LaY3Cu4S4Te4 (P1)

LaY3Cu4S4Te4 was derived from YCuSTe (P21/c; itself a constructed crystal) by replacing 25% of the Y by La in an ordered pattern.

The geometry is from HSE06 (420 eV cutoff). Values from r2SCAN and the machine-learned potential PET-MAD-S 1.6+D3(BJ) follow a separate relaxation.

Computing times, on virtual CPUs of a shared AMD EPYC server
Method | k-points | One run
HSE06 | 3×2×2 | 84 s on 2 CPUs
r2SCAN | 4×3×3 | 2.5 min on 1 CPU
PET-MAD-S 1.6+D3(BJ) | n/a | under 1 s on 1 CPU
One run is the wall time to compute the 16-atom cell from scratch, at fixed geometry with those k-points, plus any analysis of its bands, orbitals and charges, which differs between methods. Semilocal runs correct the energies, forces and stresses of HSE06 for a coarse k-mesh, and a single run's time leaves them out.

Spin-orbit coupling is left out of the properties listed below, though the crystal holds Te. The formation energy's elemental references include the S8 molecule. The HSE06 k-mesh is coarse, which can put its gap about 0.05 eV off.

The crystal is triclinic (P1). Its primitive cell in extended XYZ format, in Å:
16
Lattice="-0.0345 6.3824 0.0369 7.5046 -0.0411 0.0105 -0.0086 -0.4587 -7.4032" pbc="T T T"
S 1.664 0.459 -0.034
S 5.768 5.815 0.002
S 5.488 5.62 -3.618
S 1.972 0.245 -3.653
Cu 1.204 2.238 -7.117
Cu 6.301 3.586 -0.237
Cu 4.898 3.425 -3.974
Cu 2.523 2.47 -3.392
La 3.946 0.559 -5.762
Y 3.528 5.343 -1.661
Y 0.139 5.176 -5.349
Y 7.301 0.727 -2.006
Te 4.549 2.261 -1.629
Te 2.881 3.664 -5.714
Te 0.799 3.825 -2.024
Te 6.739 2.106 -5.273

Band gap (eV): HSE06 gives 1.16, r2SCAN gives 0.70
Formation energy (eV/atom): HSE06 gives −1.418, r2SCAN gives −1.404, PET-MAD-S 1.6+D3(BJ) gives −1.445
Volume per atom (Å³): HSE06 gives 22.15, r2SCAN gives 22.24, PET-MAD-S 1.6+D3(BJ) gives 21.75
Bulk modulus (GPa): HSE06 gives 66, r2SCAN gives 67, PET-MAD-S 1.6+D3(BJ) gives 69

In HSE06 the gap is direct.

At 0 K, PBEsol in a DFT program finds no imaginary vibration at the zone centre.